Relaxed structures from a DFT study of an adlayer of CO on Sc/Si-terminated ScSi(010) (axes c < a < b)

They can include metastable forms and reference structures, such as a clean host or a free molecule. Learned potentials proposed many of the starting structures, and made any amorphous part.

A slab (C12O12Sc32Si32), relaxed in rev-vdW-DF2 with the first 32 atoms held:
88
Lattice="10.8048 0 0 -0.896 10.7675 0 0 0 25" pbc="T T F"
Sc 0.619 0.673 6
Sc 6.022 0.673 6
Sc 3.096 3.365 6
Sc 8.499 3.365 6
Sc 0.171 6.057 6
Sc 5.574 6.057 6
Sc 2.648 8.749 6
Sc 8.051 8.749 6
Si 3.321 0.673 6.562
Si 8.723 0.673 6.562
Si 0.395 3.365 6.562
Si 5.798 3.365 6.562
Si 2.873 6.057 6.562
Si 8.275 6.057 6.562
Si -0.053 8.749 6.562
Si 5.35 8.749 6.562
Si 4.559 2.019 8.182
Si 9.961 2.019 8.182
Si 1.634 4.711 8.182
Si 7.036 4.711 8.182
Si 4.111 7.403 8.182
Si 9.514 7.403 8.182
Si 1.186 10.095 8.182
Si 6.588 10.095 8.182
Sc 1.858 2.019 8.744
Sc 7.26 2.019 8.744
Sc 4.335 4.711 8.744
Sc 9.738 4.711 8.744
Sc 1.41 7.403 8.744
Sc 6.812 7.403 8.744
Sc 3.887 10.095 8.744
Sc 9.289 10.095 8.744
Sc 10.009 1.984 11.005
Sc 4.51 2.06 10.966
Sc 1.682 4.681 11.014
Sc 6.992 4.756 10.966
Sc 4.144 7.357 11.013
Sc 9.451 7.456 10.994
Sc 6.627 10.05 11.005
Sc 1.128 10.152 10.994
Si 7.274 2.007 11.334
Si 9.741 4.714 11.332
Si 1.411 7.401 11.344
Si 3.884 10.091 11.332
Si 1.872 2.035 11.58
Si 4.355 4.692 11.604
Si 6.797 7.387 11.58
Si 9.291 10.093 11.554
Si 5.979 0.702 12.77
Si 8.467 3.405 12.77
Si 0.115 6.101 12.785
Si 2.599 8.801 12.785
Si 0.576 0.719 13.198
Si 3.069 3.395 13.235
Si 5.541 6.082 13.235
Si 8.002 8.788 13.198
Sc 5.991 3.187 14.001
Sc 3.431 0.556 14.087
Sc 8.401 5.956 14.088
Sc 0.108 8.601 14.162
Sc 8.431 0.942 14.329
Sc 2.604 6.304 14.294
Sc 0.059 3.623 14.378
Sc 5.065 9.062 14.378
C 5.987 0.86 14.629
C 8.309 3.383 14.629
C 0.108 6.137 14.643
C 2.563 8.805 14.643
C 1.933 1.804 15.087
C 7.033 7.347 15.087
C 9.452 9.945 15.123
O 9.238 2.638 15.354
O 0.955 5.312 15.361
O 3.456 8.03 15.361
O 5.911 10.765 15.354
O 1.259 2.449 15.854
O 6.334 7.964 15.854
O 8.759 10.583 15.866
C 3.609 5.383 16.171
C 3.823 0.208 16.252
C 6.071 3.111 16.256
C 8.781 5.595 16.252
C 0.502 8.239 16.323
O 3.951 5.071 17.209
O 4.008 0.023 17.368
O 6.291 2.907 17.359
O 8.981 5.427 17.368
O 0.749 8.011 17.418

A slab (C12O12Sc32Si32), relaxed in rev-vdW-DF2 with the first 32 atoms held:
88
Lattice="10.8048 0 0 -0.896 10.7675 0 0 0 25" pbc="T T F"
Sc 0.619 0.673 6
Sc 6.022 0.673 6
Sc 3.096 3.365 6
Sc 8.499 3.365 6
Sc 0.171 6.057 6
Sc 5.574 6.057 6
Sc 2.648 8.749 6
Sc 8.051 8.749 6
Si 3.321 0.673 6.562
Si 8.723 0.673 6.562
Si 0.395 3.365 6.562
Si 5.798 3.365 6.562
Si 2.873 6.057 6.562
Si 8.275 6.057 6.562
Si -0.053 8.749 6.562
Si 5.35 8.749 6.562
Si 4.559 2.019 8.182
Si 9.961 2.019 8.182
Si 1.634 4.711 8.182
Si 7.036 4.711 8.182
Si 4.111 7.403 8.182
Si 9.514 7.403 8.182
Si 1.186 10.095 8.182
Si 6.588 10.095 8.182
Sc 1.858 2.019 8.744
Sc 7.26 2.019 8.744
Sc 4.335 4.711 8.744
Sc 9.738 4.711 8.744
Sc 1.41 7.403 8.744
Sc 6.812 7.403 8.744
Sc 3.887 10.095 8.744
Sc 9.289 10.095 8.744
Sc 10.009 1.983 11.005
Sc 4.511 2.059 10.966
Sc 1.683 4.681 11.013
Sc 6.992 4.755 10.966
Sc 4.145 7.356 11.013
Sc 9.452 7.455 10.993
Sc 6.628 10.05 11.005
Sc 1.129 10.152 10.994
Si 7.274 2.006 11.334
Si 9.742 4.713 11.332
Si 1.412 7.401 11.344
Si 3.885 10.09 11.332
Si 1.873 2.035 11.58
Si 4.356 4.692 11.604
Si 6.798 7.387 11.58
Si 9.292 10.093 11.555
Si 5.98 0.701 12.77
Si 8.468 3.404 12.769
Si 0.116 6.101 12.785
Si 2.6 8.801 12.786
Si 0.577 0.718 13.198
Si 3.07 3.394 13.235
Si 5.543 6.081 13.235
Si 8.003 8.787 13.198
Sc 5.993 3.186 14.002
Sc 3.433 0.555 14.088
Sc 8.402 5.955 14.087
Sc 0.109 8.6 14.164
Sc 8.432 0.94 14.328
Sc 2.605 6.301 14.292
Sc 0.061 3.62 14.376
Sc 5.066 9.06 14.378
C 5.989 0.859 14.629
C 8.311 3.381 14.628
C 0.108 6.136 14.642
C 2.564 8.799 14.643
C 1.935 1.803 15.089
C 7.035 7.345 15.089
C 9.455 9.944 15.127
O 9.239 2.635 15.353
O 0.954 5.31 15.36
O 3.458 8.024 15.36
O 5.913 10.763 15.354
O 1.261 2.449 15.855
O 6.336 7.963 15.855
O 8.76 10.582 15.868
C 3.589 5.354 16.167
C 3.827 0.199 16.251
C 6.091 3.123 16.256
C 8.784 5.587 16.25
C 0.509 8.232 16.323
O 3.91 5.017 17.204
O 4.014 0.008 17.366
O 6.323 2.926 17.358
O 8.988 5.414 17.365
O 0.763 7.998 17.415

A slab (C16O16Sc32Si32), relaxed in rev-vdW-DF2 with the first 32 atoms held:
96
Lattice="10.8048 0 0 -0.896 10.7675 0 0 0 25" pbc="T T F"
Sc 0.619 0.673 6
Sc 6.022 0.673 6
Sc 3.096 3.365 6
Sc 8.499 3.365 6
Sc 0.171 6.057 6
Sc 5.574 6.057 6
Sc 2.648 8.749 6
Sc 8.051 8.749 6
Si 3.321 0.673 6.562
Si 8.723 0.673 6.562
Si 0.395 3.365 6.562
Si 5.798 3.365 6.562
Si 2.873 6.057 6.562
Si 8.275 6.057 6.562
Si -0.053 8.749 6.562
Si 5.35 8.749 6.562
Si 4.559 2.019 8.182
Si 9.961 2.019 8.182
Si 1.634 4.711 8.182
Si 7.036 4.711 8.182
Si 4.111 7.403 8.182
Si 9.514 7.403 8.182
Si 1.186 10.095 8.182
Si 6.588 10.095 8.182
Sc 1.858 2.019 8.744
Sc 7.26 2.019 8.744
Sc 4.335 4.711 8.744
Sc 9.738 4.711 8.744
Sc 1.41 7.403 8.744
Sc 6.812 7.403 8.744
Sc 3.887 10.095 8.744
Sc 9.289 10.095 8.744
Sc 4.599 2.005 10.934
Sc 1.652 4.649 10.933
Sc 7.022 4.746 10.921
Sc 4.152 7.389 10.934
Sc 1.204 10.032 10.933
Sc 6.573 10.129 10.921
Sc 9.952 2.016 11.034
Sc 9.505 7.4 11.034
Si 1.878 1.958 11.395
Si 7.248 2.017 11.417
Si 1.431 7.342 11.394
Si 6.8 7.401 11.418
Si 4.358 4.728 11.541
Si 9.735 4.701 11.486
Si 3.91 10.112 11.543
Si 9.286 10.085 11.485
Si 0.813 0.529 12.919
Si 3.094 3.264 12.877
Si 0.367 5.913 12.919
Si 2.644 8.648 12.878
Si 8.299 3.389 12.997
Si 7.852 8.774 12.998
Si 6.175 0.686 13.138
Si 5.725 6.068 13.137
C 7.083 4.799 13.7
C 6.639 10.186 13.701
Sc 3.413 0.676 14.525
C 9.207 2.677 14.507
Sc 5.726 3.214 14.543
Sc 2.965 6.062 14.523
C 8.76 8.06 14.507
Sc 5.276 8.6 14.538
Sc 9.416 0.397 14.661
Sc 0.917 3.004 14.713
Sc 8.968 5.781 14.656
Sc 0.47 8.388 14.714
C 1.021 0.699 14.799
C 3.38 2.951 14.757
C 0.574 6.083 14.799
C 2.932 8.336 14.757
O 7.121 4.746 15.127
O 6.672 10.127 15.128
O 9.793 3.715 15.176
O 4.005 4.111 15.238
O 9.345 9.097 15.178
O 3.556 9.497 15.237
O 1.34 5.088 15.402
O 0.891 10.471 15.402
C 6.948 2.355 16.323
C 6.482 7.73 16.322
C 4.134 1.152 16.651
C 3.692 6.489 16.662
C 1.365 2.735 16.948
C 0.937 8.116 16.944
C 9.876 0.428 16.959
C 9.429 5.824 16.953
O 7.466 2.198 17.332
O 6.994 7.561 17.331
O 4.362 1.462 17.728
O 3.923 6.749 17.751
O 10.233 0.312 18.032
O 9.787 5.717 18.026
O 1.199 7.996 18.047
O 1.612 2.618 18.054

A slab (C16O16Sc32Si32), relaxed in rev-vdW-DF2 with the first 32 atoms held:
96
Lattice="10.8048 0 0 -0.896 10.7675 0 0 0 25" pbc="T T F"
Sc 0.619 0.673 6
Sc 6.022 0.673 6
Sc 3.096 3.365 6
Sc 8.499 3.365 6
Sc 0.171 6.057 6
Sc 5.574 6.057 6
Sc 2.648 8.749 6
Sc 8.051 8.749 6
Si 3.321 0.673 6.562
Si 8.723 0.673 6.562
Si 0.395 3.365 6.562
Si 5.798 3.365 6.562
Si 2.873 6.057 6.562
Si 8.275 6.057 6.562
Si -0.053 8.749 6.562
Si 5.35 8.749 6.562
Si 4.559 2.019 8.182
Si 9.961 2.019 8.182
Si 1.634 4.711 8.182
Si 7.036 4.711 8.182
Si 4.111 7.403 8.182
Si 9.514 7.403 8.182
Si 1.186 10.095 8.182
Si 6.588 10.095 8.182
Sc 1.858 2.019 8.744
Sc 7.26 2.019 8.744
Sc 4.335 4.711 8.744
Sc 9.738 4.711 8.744
Sc 1.41 7.403 8.744
Sc 6.812 7.403 8.744
Sc 3.887 10.095 8.744
Sc 9.289 10.095 8.744
Sc 4.598 2.006 10.934
Sc 1.65 4.65 10.934
Sc 7.018 4.747 10.921
Sc 4.149 7.39 10.934
Sc 1.202 10.033 10.933
Sc 6.572 10.133 10.92
Sc 9.951 2.018 11.034
Sc 9.503 7.402 11.035
Si 1.877 1.959 11.395
Si 7.246 2.019 11.418
Si 1.429 7.344 11.397
Si 6.797 7.403 11.414
Si 4.355 4.731 11.543
Si 9.732 4.704 11.485
Si 3.908 10.113 11.539
Si 9.284 10.087 11.487
Si 0.813 0.53 12.92
Si 3.091 3.265 12.878
Si 0.362 5.916 12.921
Si 2.646 8.651 12.88
Si 8.297 3.395 12.996
Si 7.843 8.774 12.997
Si 6.166 0.686 13.136
Si 5.724 6.077 13.139
C 7.085 4.809 13.7
C 6.627 10.183 13.699
Sc 3.406 0.678 14.539
C 9.202 2.678 14.503
Sc 5.72 3.22 14.534
Sc 2.96 6.066 14.529
C 8.752 8.062 14.504
Sc 5.272 8.604 14.554
Sc 9.411 0.399 14.653
Sc 0.912 3.005 14.713
Sc 8.963 5.782 14.664
Sc 0.463 8.39 14.714
C 1.016 0.702 14.8
C 3.375 2.958 14.759
C 0.568 6.084 14.8
C 2.928 8.343 14.761
O 7.114 4.744 15.127
O 6.67 10.136 15.127
O 9.788 3.714 15.176
O 4 4.118 15.237
O 9.339 9.1 15.172
O 3.549 9.502 15.247
O 1.334 5.089 15.403
O 0.882 10.47 15.404
C 6.936 2.338 16.307
C 6.508 7.754 16.329
C 3.681 6.565 16.646
C 4.098 1.22 16.654
C 0.877 8.065 16.947
C 9.868 0.421 16.953
C 1.317 2.76 16.964
C 9.383 5.768 16.973
O 7.447 2.168 17.317
O 7.033 7.606 17.335
O 4.314 1.59 17.716
O 3.91 6.898 17.717
O 10.223 0.297 18.025
O 1.531 2.666 18.078
O 9.712 5.618 18.05
O 1.093 7.89 18.052

A slab (C16O16Sc32Si32), relaxed in rev-vdW-DF2 with the first 32 atoms held:
96
Lattice="10.8048 0 0 -0.896 10.7675 0 0 0 25" pbc="T T F"
Sc 0.619 0.673 6
Sc 6.022 0.673 6
Sc 3.096 3.365 6
Sc 8.499 3.365 6
Sc 0.171 6.057 6
Sc 5.574 6.057 6
Sc 2.648 8.749 6
Sc 8.051 8.749 6
Si 3.321 0.673 6.562
Si 8.723 0.673 6.562
Si 0.395 3.365 6.562
Si 5.798 3.365 6.562
Si 2.873 6.057 6.562
Si 8.275 6.057 6.562
Si -0.053 8.749 6.562
Si 5.35 8.749 6.562
Si 4.559 2.019 8.182
Si 9.961 2.019 8.182
Si 1.634 4.711 8.182
Si 7.036 4.711 8.182
Si 4.111 7.403 8.182
Si 9.514 7.403 8.182
Si 1.186 10.095 8.182
Si 6.588 10.095 8.182
Sc 1.858 2.019 8.744
Sc 7.26 2.019 8.744
Sc 4.335 4.711 8.744
Sc 9.738 4.711 8.744
Sc 1.41 7.403 8.744
Sc 6.812 7.403 8.744
Sc 3.887 10.095 8.744
Sc 9.289 10.095 8.744
Sc 4.611 2.042 10.94
Sc 9.461 7.394 10.896
Sc 1.2 10.089 10.882
Sc 10.026 2.016 10.951
Sc 1.626 4.71 11.047
Sc 7.049 4.712 11.032
Sc 4.096 7.422 11.005
Sc 6.631 10.063 10.954
Si 1.903 1.991 11.438
Si 7.311 1.986 11.395
Si 1.375 7.397 11.359
Si 6.854 7.411 11.434
Si 4.34 4.737 11.507
Si 9.752 4.736 11.545
Si 3.915 10.085 11.504
Si 9.31 10.071 11.482
Si 0.767 0.559 12.918
Si 6.048 0.724 12.915
Si 3.198 3.229 12.927
Si 8.63 3.159 12.92
Si 2.376 8.842 12.902
Si 5.572 6.253 12.976
Si 0.113 6.404 13.065
Si 8.127 8.7 13.109
C 9.529 7.557 13.792
Sc 4.8 8.851 14.303
C 0.809 5.391 14.527
C 6.24 5.36 14.518
Sc 8.583 0.517 14.557
Sc 8.517 5.383 14.561
Sc 3.039 5.518 14.551
Sc 0.695 2.852 14.682
Sc 6.106 2.892 14.731
C 2.409 8.546 14.729
C 0.921 0.351 14.838
Sc 3.228 0.447 14.775
C 6.349 0.406 14.813
C 8.405 2.927 14.789
C 2.993 2.969 14.794
O -0.204 4.701 15.119
O 5.183 4.78 15.135
O 9.298 7.25 15.177
Sc 0.11 8.703 15.169
O 3.294 7.643 15.282
O 9.717 10.434 15.285
O 9.445 2.238 15.397
O 4.045 2.284 15.378
O 4.338 10.568 15.372
C 5.969 7.781 16.033
C 2.986 4.877 16.745
C 1.495 10.455 16.668
C 7.228 10.53 16.663
C 8.215 4.989 16.803
C 0.891 2.414 16.938
C 0.502 7.145 16.917
C 6.316 2.396 16.979
O 6.283 7.385 17.058
O 0.822 9.972 17.488
O 6.886 10.255 17.718
O 3.072 4.467 17.808
O 0.436 6.389 17.766
O 8.086 4.756 17.911
O 0.91 2.135 18.042
O 6.364 2.089 18.073

A slab (C17O17Sc32Si32), relaxed in rev-vdW-DF2 with the first 32 atoms held:
98
Lattice="10.8048 0 0 -0.896 10.7675 0 0 0 25" pbc="T T F"
Sc 0.619 0.673 6
Sc 6.022 0.673 6
Sc 3.096 3.365 6
Sc 8.499 3.365 6
Sc 0.171 6.057 6
Sc 5.574 6.057 6
Sc 2.648 8.749 6
Sc 8.051 8.749 6
Si 3.321 0.673 6.562
Si 8.723 0.673 6.562
Si 0.395 3.365 6.562
Si 5.798 3.365 6.562
Si 2.873 6.057 6.562
Si 8.275 6.057 6.562
Si -0.053 8.749 6.562
Si 5.35 8.749 6.562
Si 4.559 2.019 8.182
Si 9.961 2.019 8.182
Si 1.634 4.711 8.182
Si 7.036 4.711 8.182
Si 4.111 7.403 8.182
Si 9.514 7.403 8.182
Si 1.186 10.095 8.182
Si 6.588 10.095 8.182
Sc 1.858 2.019 8.744
Sc 7.26 2.019 8.744
Sc 4.335 4.711 8.744
Sc 9.738 4.711 8.744
Sc 1.41 7.403 8.744
Sc 6.812 7.403 8.744
Sc 3.887 10.095 8.744
Sc 9.289 10.095 8.744
Sc 1.584 4.729 10.934
Sc 6.993 4.731 10.918
Sc 6.645 10.104 10.862
Sc 4.575 1.993 10.988
Sc 9.933 2.031 11.024
Sc 4.12 7.371 10.977
Sc 9.492 7.416 11.011
Sc 1.219 10.081 11.028
Si 1.855 2.029 11.414
Si 7.254 2.018 11.441
Si 1.431 7.402 11.44
Si 6.788 7.379 11.352
Si 4.319 4.712 11.497
Si 9.693 4.702 11.48
Si 3.956 10.065 11.464
Si 9.286 10.065 11.548
Si 0.692 0.681 12.931
Si 2.992 3.41 12.906
Si 0.165 6.065 12.927
Si 6.281 0.525 13.001
Si 2.684 8.776 13.008
Si 8.181 3.459 13.051
Si 5.645 6.126 13.054
Si 7.705 8.625 13.066
C 6.949 4.859 13.709
C 6.496 9.916 13.744
Sc 2.717 5.994 14.277
C 5.446 1.22 14.493
Sc 9.291 0.547 14.571
C 9.082 2.821 14.598
C 8.756 8.145 14.579
Sc 3.148 1.153 14.688
Sc 5.427 3.454 14.691
Sc 0.407 8.567 14.707
C 0.83 0.869 14.824
Sc 0.697 3.195 14.777
Sc 8.808 5.92 14.752
C 0.322 6.165 14.811
C 2.672 8.244 14.811
C 3.069 3.359 14.851
O 6.985 4.837 15.14
Sc 4.906 9.074 15.115
O 9.248 9.273 15.101
O 6.712 10.184 15.136
O 4.942 0.148 15.246
O 9.572 3.853 15.316
O 3.738 4.474 15.369
O 1.161 5.257 15.414
O 0.725 10.635 15.395
O 3.634 7.477 15.463
C 6.092 2.437 16.642
C 9.526 1.049 16.785
C 8.743 6.914 16.792
C 1.081 8.039 16.797
C 3.239 1.042 17.089
C 1.2 3.279 17.055
C 5.522 9.236 17.434
O 6.454 1.751 17.485
C 5.377 6.067 17.685
O 8.72 7.615 17.698
O 1.615 7.661 17.736
O 9.684 1.389 17.863
O 1.55 3.522 18.11
O 3.265 0.691 18.17
O 5.008 5.131 18.207
O 5.896 9.435 18.484

A slab (C17O17Sc32Si32), relaxed in rev-vdW-DF2 with the first 32 atoms held:
98
Lattice="10.8048 0 0 -0.896 10.7675 0 0 0 25" pbc="T T F"
Sc 0.619 0.673 6
Sc 6.022 0.673 6
Sc 3.096 3.365 6
Sc 8.499 3.365 6
Sc 0.171 6.057 6
Sc 5.574 6.057 6
Sc 2.648 8.749 6
Sc 8.051 8.749 6
Si 3.321 0.673 6.562
Si 8.723 0.673 6.562
Si 0.395 3.365 6.562
Si 5.798 3.365 6.562
Si 2.873 6.057 6.562
Si 8.275 6.057 6.562
Si -0.053 8.749 6.562
Si 5.35 8.749 6.562
Si 4.559 2.019 8.182
Si 9.961 2.019 8.182
Si 1.634 4.711 8.182
Si 7.036 4.711 8.182
Si 4.111 7.403 8.182
Si 9.514 7.403 8.182
Si 1.186 10.095 8.182
Si 6.588 10.095 8.182
Sc 1.858 2.019 8.744
Sc 7.26 2.019 8.744
Sc 4.335 4.711 8.744
Sc 9.738 4.711 8.744
Sc 1.41 7.403 8.744
Sc 6.812 7.403 8.744
Sc 3.887 10.095 8.744
Sc 9.289 10.095 8.744
Sc 10.05 2 10.808
Sc 4.007 7.425 10.944
Sc 6.603 10.084 10.904
Sc 4.604 2.023 11.001
Sc 1.609 4.682 11.006
Sc 9.428 7.402 10.964
Sc 1.191 10.108 10.955
Sc 7.026 4.695 11.053
Si 7.344 2.006 11.333
Si 3.904 10.106 11.441
Si 9.735 4.627 11.452
Si 4.302 4.714 11.477
Si 1.319 7.378 11.501
Si 6.755 7.376 11.499
Si 9.332 10.143 11.474
Si 1.861 1.99 11.559
Si 6.271 0.643 12.868
Si 2.582 8.842 12.935
Si 7.934 8.894 12.885
Si 8.677 3.002 12.981
Si 3.124 3.372 13.035
Si -0.116 6.112 12.963
Si 5.297 6.229 12.956
Si 0.501 0.793 13.211
C 10.011 2.023 13.933
Sc 3.823 0.6 14.139
Sc -0.303 8.808 14.051
C 7.793 4.077 14.2
Sc 7.655 6.378 14.462
Sc 2.997 6.449 14.587
Sc 5.391 9.04 14.647
C 6.164 0.744 14.729
Sc 5.588 3.773 14.667
C 2.501 4.248 14.671
C 8.284 8.882 14.724
C 0.48 6.104 14.811
C 3.021 9.325 14.756
Sc 8.428 0.593 14.94
O 8.833 4.736 14.875
C 5.399 6.058 14.884
Sc -0.045 3.933 15.101
O 0.973 7.305 15.101
O 5.275 1.647 15.302
O 9.834 2.033 15.367
O 1.897 3.432 15.491
O 5.984 7.166 15.483
O 3.586 8.373 15.523
O 7.311 9.412 15.573
C -0.663 9.768 16.029
C 2.726 0.901 16.143
C 6.874 3.894 16.454
C 4.414 3.897 16.644
C 8.573 6.939 16.566
C 2.578 6.393 16.984
O 9.72 10.214 17.004
C 7.585 0.858 17.121
O 2.408 0.949 17.239
O 7.598 4.006 17.344
C -0.203 4.231 17.444
O 8.98 7.265 17.581
O 3.978 3.943 17.7
O 2.249 6.601 18.049
O 7.015 0.849 18.104
C 5.601 7.285 18.428
O 5.566 8.418 18.469
O -0.179 4.409 18.564

A slab (C17O17Sc32Si32), relaxed in rev-vdW-DF2 with the first 32 atoms held:
98
Lattice="10.8048 0 0 -0.896 10.7675 0 0 0 25" pbc="T T F"
Sc 0.619 0.673 6
Sc 6.022 0.673 6
Sc 3.096 3.365 6
Sc 8.499 3.365 6
Sc 0.171 6.057 6
Sc 5.574 6.057 6
Sc 2.648 8.749 6
Sc 8.051 8.749 6
Si 3.321 0.673 6.562
Si 8.723 0.673 6.562
Si 0.395 3.365 6.562
Si 5.798 3.365 6.562
Si 2.873 6.057 6.562
Si 8.275 6.057 6.562
Si -0.053 8.749 6.562
Si 5.35 8.749 6.562
Si 4.559 2.019 8.182
Si 9.961 2.019 8.182
Si 1.634 4.711 8.182
Si 7.036 4.711 8.182
Si 4.111 7.403 8.182
Si 9.514 7.403 8.182
Si 1.186 10.095 8.182
Si 6.588 10.095 8.182
Sc 1.858 2.019 8.744
Sc 7.26 2.019 8.744
Sc 4.335 4.711 8.744
Sc 9.738 4.711 8.744
Sc 1.41 7.403 8.744
Sc 6.812 7.403 8.744
Sc 3.887 10.095 8.744
Sc 9.289 10.095 8.744
Sc 1.592 4.725 10.904
Sc 7.011 4.755 10.925
Sc 6.601 10.032 10.882
Sc 4.584 1.992 10.993
Sc 9.954 2.025 11.019
Sc 4.132 7.395 10.987
Sc 9.504 7.386 11.014
Sc 1.229 10.097 10.99
Si 7.269 2.023 11.311
Si 4.322 4.717 11.43
Si 9.312 10.061 11.422
Si 1.87 2.038 11.501
Si 1.395 7.407 11.492
Si 6.805 7.358 11.457
Si 3.986 10.102 11.46
Si 9.693 4.69 11.55
Si 0.624 0.62 12.934
Si 3.008 3.507 12.938
Si 6.521 0.679 13.009
Si 8.085 3.291 13.041
Si 0.334 5.88 12.98
Si 7.964 8.736 12.994
Si 2.634 8.893 12.951
Si 5.566 5.983 13.097
C 6.867 10.157 13.649
C 6.786 4.596 13.709
C 5.377 0.982 14.422
Sc 3.104 0.928 14.471
C 2.647 8.018 14.536
Sc 5.108 8.653 14.481
C 8.999 2.611 14.566
Sc 8.77 5.757 14.56
C 8.728 8.003 14.572
Sc 0.298 8.314 14.647
C 0.816 0.645 14.83
Sc 0.642 2.988 14.771
C 3.002 3.229 14.807
Sc 5.405 3.186 14.816
O 3.98 10.514 14.78
Sc 9.321 0.341 14.911
Sc 2.62 5.804 14.929
C 0.274 6.023 14.891
O 6.594 9.937 15.048
O 6.967 4.746 15.113
O 9.515 3.675 15.221
O 9.227 9.017 15.337
O 0.76 10.425 15.339
O 3.554 7.749 15.499
O 3.743 4.115 15.645
O 0.906 4.986 15.605
C 6.092 7.448 16.238
C 3.793 0.954 16.786
C 9.203 6.147 16.773
C 0.969 2.357 16.948
C 6.34 2.994 16.938
O 0.848 8.37 17.122
C 8.975 0.604 17.218
O 6.359 7.002 17.255
C 2.702 5.723 17.445
O 9.536 6.38 17.84
O 4.148 0.772 17.852
O 6.886 3.074 17.935
O 1.159 1.92 17.989
C 1.083 8.695 18.186
O 8.784 0.704 18.335
O 2.687 5.334 18.512
